Relaxed crystal structures

RbCa2Ta3O10 (P4/mmm), relaxed in PBE:
{"group": "P4/mmm", "cell": {"a": 3.935, "c": 15.317}, "sites": [["Rb", "1a", 0, 0, 0], ["Ca", "2g", 0, 0, 0.3501], ["Ta", "1d", 0.5, 0.5, 0.5], ["Ta", "2h", 0.5, 0.5, 0.2205], ["O", "2e", 0, 0.5, 0.5], ["O", "2h", 0.5, 0.5, 0.1036], ["O", "2h", 0.5, 0.5, 0.3716], ["O", "4i", 0, 0.5, 0.2479]]}

CsBa2Ta3O10 (P4/mmm), relaxed in PBE:
{"group": "P4/mmm", "cell": {"a": 3.988, "c": 16.154}, "sites": [["Cs", "1a", 0, 0, 0], ["Ba", "2g", 0, 0, 0.3571], ["Ta", "1d", 0.5, 0.5, 0.5], ["Ta", "2h", 0.5, 0.5, 0.2123], ["O", "2e", 0, 0.5, 0.5], ["O", "2h", 0.5, 0.5, 0.1023], ["O", "2h", 0.5, 0.5, 0.3771], ["O", "4i", 0, 0.5, 0.237]]}

CsPb2Nb3O10 (P4/mmm), relaxed in PBE:
{"group": "P4/mmm", "cell": {"a": 3.984, "c": 15.684}, "sites": [["Cs", "1a", 0, 0, 0], ["Pb", "2g", 0, 0, 0.3556], ["Nb", "1d", 0.5, 0.5, 0.5], ["Nb", "2h", 0.5, 0.5, 0.2179], ["O", "2e", 0, 0.5, 0.5], ["O", "2h", 0.5, 0.5, 0.105], ["O", "2h", 0.5, 0.5, 0.3732], ["O", "4i", 0, 0.5, 0.2415]]}

CsLa2Ti2NbO10 (P4/mmm), relaxed in PBE:
{"group": "P4/mmm", "cell": {"a": 3.912, "c": 15.917}, "sites": [["Cs", "1a", 0, 0, 0], ["La", "2g", 0, 0, 0.3384], ["Nb", "1d", 0.5, 0.5, 0.5], ["Ti", "2h", 0.5, 0.5, 0.2108], ["O", "2e", 0, 0.5, 0.5], ["O", "2h", 0.5, 0.5, 0.1055], ["O", "2h", 0.5, 0.5, 0.3757], ["O", "4i", 0, 0.5, 0.2469]]}

CsBa2Ta3O8S2 (P4/mmm), relaxed in PBE:
{"group": "P4/mmm", "cell": {"a": 3.997, "c": 17.887}, "sites": [["Cs", "1a", 0, 0, 0], ["Ba", "2g", 0, 0, 0.3713], ["Ta", "1d", 0.5, 0.5, 0.5], ["Ta", "2h", 0.5, 0.5, 0.2431], ["O", "2e", 0, 0.5, 0.5], ["S", "2h", 0.5, 0.5, 0.1186], ["O", "2h", 0.5, 0.5, 0.389], ["O", "4i", 0, 0.5, 0.2644]]}

CsBa2TaW2O8N2 (P4/mmm), relaxed in PBE:
{"group": "P4/mmm", "cell": {"a": 3.935, "c": 16.766}, "sites": [["Cs", "1a", 0, 0, 0], ["Ba", "2g", 0, 0, 0.3579], ["Ta", "1d", 0.5, 0.5, 0.5], ["W", "2h", 0.5, 0.5, 0.2087], ["O", "2e", 0, 0.5, 0.5], ["N", "2h", 0.5, 0.5, 0.1072], ["O", "2h", 0.5, 0.5, 0.3811], ["O", "4i", 0, 0.5, 0.235]]}

Ba3Ti3O10 (P4/mmm), relaxed in PBE:
{"group": "P4/mmm", "cell": {"a": 3.976, "c": 13.466}, "sites": [["Ba", "1a", 0, 0, 0], ["Ba", "2g", 0, 0, 0.3461], ["Ti", "1d", 0.5, 0.5, 0.5], ["Ti", "2h", 0.5, 0.5, 0.2054], ["O", "2e", 0, 0.5, 0.5], ["O", "2h", 0.5, 0.5, 0.053], ["O", "2h", 0.5, 0.5, 0.3493], ["O", "4i", 0, 0.5, 0.2008]]}

AgCa2Ta3O10 (P4/mmm), relaxed in PBE:
{"group": "P4/mmm", "cell": {"a": 3.91, "c": 15.043}, "sites": [["Ag", "1a", 0, 0, 0], ["Ca", "2g", 0, 0, 0.347], ["Ta", "1d", 0.5, 0.5, 0.5], ["Ta", "2h", 0.5, 0.5, 0.2135], ["O", "2e", 0, 0.5, 0.5], ["O", "2h", 0.5, 0.5, 0.0939], ["O", "2h", 0.5, 0.5, 0.3689], ["O", "4i", 0, 0.5, 0.2423]]}

CsBa2TaNb2O8S2 (P4/mmm), relaxed in PBE:
{"group": "P4/mmm", "cell": {"a": 4.002, "c": 17.897}, "sites": [["Cs", "1a", 0, 0, 0], ["Ba", "2g", 0, 0, 0.3712], ["Ta", "1d", 0.5, 0.5, 0.5], ["Nb", "2h", 0.5, 0.5, 0.2433], ["O", "2e", 0, 0.5, 0.5], ["S", "2h", 0.5, 0.5, 0.1188], ["O", "2h", 0.5, 0.5, 0.3892], ["O", "4i", 0, 0.5, 0.2641]]}

CsSr2TaNb2O8S2 (P4/mmm), relaxed in PBE:
{"group": "P4/mmm", "cell": {"a": 3.98, "c": 17.458}, "sites": [["Cs", "1a", 0, 0, 0], ["Sr", "2g", 0, 0, 0.3701], ["Ta", "1d", 0.5, 0.5, 0.5], ["Nb", "2h", 0.5, 0.5, 0.251], ["O", "2e", 0, 0.5, 0.5], ["S", "2h", 0.5, 0.5, 0.123], ["O", "2h", 0.5, 0.5, 0.3873], ["O", "4i", 0, 0.5, 0.2727]]}
